Relaxed structures: Fm-3m CaF2(110) on P21/c Sr2B2O5(001)

2 cells of CaF2(110) on 1 of Sr2B2O5(001), with [001] along [010]; the film is strained by +0.6% and −1.7% in the plane and +0.4% along its normal. The learned potential PET-MAD placed the film on the substrate, for up to three pairs of terminations. DFT then relaxed up to 6 Å on each side of the interface, with the rest of the substrate held and the rest of the film rigid, and the same atoms of each slab alone.

The interface (16 B, 20 Ca, 40 F, 40 O and 16 Sr atoms), relaxed in r2SCAN+rVV10:
132
Lattice="5.3353 0 0 0 7.7226 0 0 0 56" pbc="T T F"
O 4.655 6.994 7.502
Sr 3.099 1.355 7.766
O 1.507 3.147 7.785
O 4.436 3.324 7.96
Sr 2.914 5.225 8.017
B 0.358 3.571 8.349
B 0.14 7.442 8.472
O 1.495 7.328 8.593
O 4.725 0.465 9.479
O 0.604 4.434 9.501
O 3.778 5.241 10.334
B 5.131 5.141 10.452
B 4.945 1.266 10.623
Sr 2.409 7.31 11.047
O 0.817 1.459 11.193
O 3.793 1.725 11.185
Sr 2.191 3.531 11.387
O 0.537 5.647 11.479
O 3.176 7.284 13.404
Sr 4.854 1.72 13.495
O 1.132 3.505 13.727
O 3.486 3.795 13.65
Sr 5.094 5.646 13.831
B 2.296 3.959 14.267
B 2.42 0.102 14.399
O 1.073 0.01 14.537
O 3.22 0.867 15.322
O 2.116 4.722 15.453
O 4.263 5.579 16.238
B 2.916 5.487 16.376
B 3.039 1.631 16.508
Sr 0.241 7.666 16.944
O 4.203 2.085 17.048
O 1.849 1.794 17.125
Sr 0.482 3.87 17.28
O 2.16 6.029 17.371
O 4.827 7.639 19.305
Sr 3.149 2.075 19.397
O 1.536 3.86 19.629
O 4.517 4.151 19.552
Sr 2.909 6.001 19.732
B 0.372 4.314 20.169
B 0.248 0.458 20.301
O 1.595 0.366 20.439
O 4.783 1.223 21.223
O 0.552 5.078 21.355
O 3.74 5.935 22.139
B 5.088 5.843 22.277
B 4.964 1.986 22.409
Sr 2.426 0.299 22.846
O 3.8 2.441 22.949
O 0.819 2.15 23.026
Sr 2.186 4.225 23.181
O 0.508 6.384 23.273
O 3.134 0.3 25.228
Sr 4.849 2.421 25.298
O 1.126 4.211 25.478
O 3.487 4.503 25.454
Sr 5.087 6.378 25.647
B 2.279 4.667 26.033
B 2.393 0.842 26.236
O 1.053 0.728 26.416
O 3.202 1.63 27.13
O 2.067 5.442 27.198
O 4.189 6.337 28.036
B 2.843 6.195 28.133
B 2.994 2.381 28.312
Sr 0.245 0.705 28.896
O 1.779 2.616 28.852
O 4.13 2.767 28.95
Sr 0.37 4.611 29.034
O 2.06 6.682 29.129
F 4.211 0.716 31.029
Ca 2.901 2.739 31.058
F 4.242 4.812 31.051
F 1.527 0.853 31.157
F 1.581 4.642 31.163
Ca 2.824 6.637 31.252
Ca 0.187 0.84 33.024
F 4.192 2.756 32.971
Ca 0.186 4.676 33.037
F 1.526 2.758 33.05
F 1.49 6.614 33.078
F 4.192 6.625 33.099
F 1.516 0.825 34.961
F 4.181 0.848 34.955
Ca 2.845 2.756 34.954
F 1.518 4.689 34.966
F 4.181 4.669 34.952
Ca 2.849 6.62 34.985
Ca 0.18 0.827 36.88
F 1.514 2.758 36.88
F 4.181 2.758 36.88
Ca 0.18 4.688 36.88
F 1.514 6.619 36.88
F 4.181 6.619 36.88
F 1.514 0.827 38.806
F 4.181 0.827 38.806
Ca 2.848 2.758 38.806
F 1.514 4.688 38.806
F 4.181 4.688 38.806
Ca 2.848 6.619 38.806
Ca 0.18 0.827 40.731
F 1.514 2.758 40.731
F 4.181 2.758 40.731
Ca 0.18 4.688 40.731
F 1.514 6.619 40.731
F 4.181 6.619 40.731
F 1.514 0.827 42.657
F 4.181 0.827 42.657
Ca 2.848 2.758 42.657
F 1.514 4.688 42.657
F 4.181 4.688 42.657
Ca 2.848 6.619 42.657
Ca 0.181 0.827 44.562
F 1.518 2.756 44.594
F 4.182 2.756 44.594
Ca 0.181 4.688 44.562
F 1.518 6.618 44.594
F 4.182 6.617 44.594
F 1.52 0.824 46.486
F 4.173 0.824 46.488
F 1.52 4.686 46.486
F 4.173 4.686 46.488
Ca 2.847 2.755 46.582
Ca 2.847 6.616 46.582
Ca 0.18 0.823 48.273
Ca 0.18 4.684 48.273
F 1.455 2.755 48.448
F 1.455 6.616 48.448
F 4.243 2.753 48.451
F 4.243 6.615 48.451

The strained slab of Fm-3m CaF2(110) alone (20 Ca and 40 F atoms), relaxed in r2SCAN+rVV10:
60
Lattice="5.3353 0 0 0 7.7226 0 0 0 30.72" pbc="T T F"
F 1.569 0.831 6.701
F 4.124 0.831 6.701
F 1.569 4.692 6.701
F 4.124 4.693 6.701
Ca 2.846 2.762 6.858
Ca 2.846 6.623 6.858
Ca 0.178 0.832 8.559
Ca 0.178 4.693 8.559
F 1.506 2.762 8.651
F 4.187 2.762 8.651
F 1.506 6.623 8.651
F 4.187 6.624 8.651
F 1.511 0.832 10.543
F 4.18 0.832 10.543
F 1.511 4.694 10.543
F 4.18 4.694 10.543
Ca 2.846 2.763 10.574
Ca 2.846 6.624 10.574
Ca 0.178 0.833 12.472
F 1.512 2.764 12.472
F 4.179 2.764 12.472
Ca 0.178 4.694 12.472
F 1.512 6.625 12.472
F 4.179 6.625 12.472
F 1.512 0.833 14.397
F 4.179 0.833 14.397
Ca 2.845 2.764 14.397
F 1.512 4.694 14.397
F 4.179 4.694 14.397
Ca 2.845 6.625 14.397
Ca 0.178 0.833 16.323
F 1.512 2.764 16.323
F 4.179 2.764 16.323
Ca 0.178 4.694 16.323
F 1.512 6.625 16.323
F 4.179 6.625 16.323
F 1.512 0.833 18.248
F 4.179 0.833 18.248
Ca 2.845 2.764 18.248
F 1.512 4.694 18.248
F 4.179 4.694 18.248
Ca 2.845 6.625 18.248
Ca 0.178 0.833 20.153
F 1.516 2.762 20.186
F 4.18 2.762 20.186
Ca 0.178 4.694 20.153
F 1.516 6.624 20.186
F 4.18 6.623 20.186
F 1.518 0.831 22.078
F 4.171 0.831 22.079
F 1.518 4.692 22.078
F 4.171 4.692 22.079
Ca 2.845 2.761 22.174
Ca 2.845 6.622 22.174
Ca 0.178 0.829 23.865
Ca 0.178 4.69 23.865
F 1.453 2.761 24.04
F 4.241 2.759 24.043
F 1.453 6.622 24.04
F 4.241 6.621 24.043
